Relaxed crystal structures

PtGe2 (Fm-3m), relaxed in PBEsol:
{"group": "Fm-3m", "cell": {"a": 5.999}, "sites": [["Pt", "4a", 0, 0, 0], ["Ge", "8c", 0.25, 0.25, 0.25]]}

Pt4Zn5Ge3 (P-43m), relaxed in r2SCAN:
{"group": "P-43m", "cell": {"a": 5.913}, "sites": [["Pt", "4e", 0.2551, 0.2551, 0.2551], ["Zn", "1a", 0, 0, 0], ["Ge", "3c", 0, 0.5, 0.5], ["Zn", "1b", 0.5, 0.5, 0.5], ["Zn", "3d", 0.5, 0, 0]]}

Pt4Zn3Ge5 (P-43m), relaxed in r2SCAN:
{"group": "P-43m", "cell": {"a": 5.957}, "sites": [["Pt", "4e", 0.2477, 0.2477, 0.2477], ["Ge", "1a", 0, 0, 0], ["Zn", "3c", 0, 0.5, 0.5], ["Ge", "1b", 0.5, 0.5, 0.5], ["Ge", "3d", 0.5, 0, 0]]}

PtZnGe (P42/mmc), relaxed in PBEsol:
{"group": "P4_2/mmc", "cell": {"a": 4.164, "c": 5.912}, "sites": [["Pt", "2c", 0, 0.5, 0], ["Ge", "2e", 0, 0, 0.25], ["Zn", "2f", 0.5, 0.5, 0.25]]}

PtZnGe (P42/mmc), relaxed in r2SCAN:
{"group": "P4_2/mmc", "cell": {"a": 4.168, "c": 5.967}, "sites": [["Pt", "2c", 0, 0.5, 0], ["Ge", "2e", 0, 0, 0.25], ["Zn", "2f", 0.5, 0.5, 0.25]]}

PtZnGe (R-3m), relaxed in PBEsol:
{"group": "R-3m", "cell": {"a": 4.229, "c": 20.02}, "sites": [["Pt", "3a", 0, 0, 0], ["Pt", "3b", 0, 0, 0.5], ["Ge", "6c", 0, 0, 0.375], ["Zn", "6c", 0, 0, 0.1306]]}

Pt2ZnGe3 (Pn-3m), relaxed in PBEsol:
{"group": "Pn-3m", "origin": 2, "cell": {"a": 5.94}, "sites": [["Pt", "4b", 0, 0, 0], ["Zn", "2a", 0.25, 0.25, 0.25], ["Ge", "6d", 0.25, 0.75, 0.75]]}

Pt4Zn5Ge3 (P-42m), relaxed in r2SCAN:
{"group": "P-42m", "cell": {"a": 5.913, "c": 5.927}, "sites": [["Pt", "4n", 0.2551, 0.2551, 0.2542], ["Zn", "1a", 0, 0, 0], ["Ge", "1b", 0.5, 0.5, 0.5], ["Ge", "1c", 0, 0, 0.5], ["Ge", "1d", 0.5, 0.5, 0], ["Zn", "2e", 0.5, 0, 0], ["Zn", "2f", 0.5, 0, 0.5]]}

PtZnGe (P4/nmm), relaxed in r2SCAN:
{"group": "P4/nmm", "origin": 2, "cell": {"a": 4.313, "c": 5.67}, "sites": [["Pt", "2c", 0.25, 0.25, 0.2333], ["Ge", "2a", 0.75, 0.25, 0], ["Zn", "2b", 0.75, 0.25, 0.5]]}

PtZnGe (P42/mmc), relaxed in PBEsol:
{"group": "P4_2/mmc", "cell": {"a": 4.198, "c": 11.658}, "sites": [["Pt", "2a", 0, 0, 0], ["Pt", "2f", 0.5, 0.5, 0.25], ["Ge", "4i", 0, 0.5, 0.1263], ["Zn", "4i", 0, 0.5, 0.3765]]}
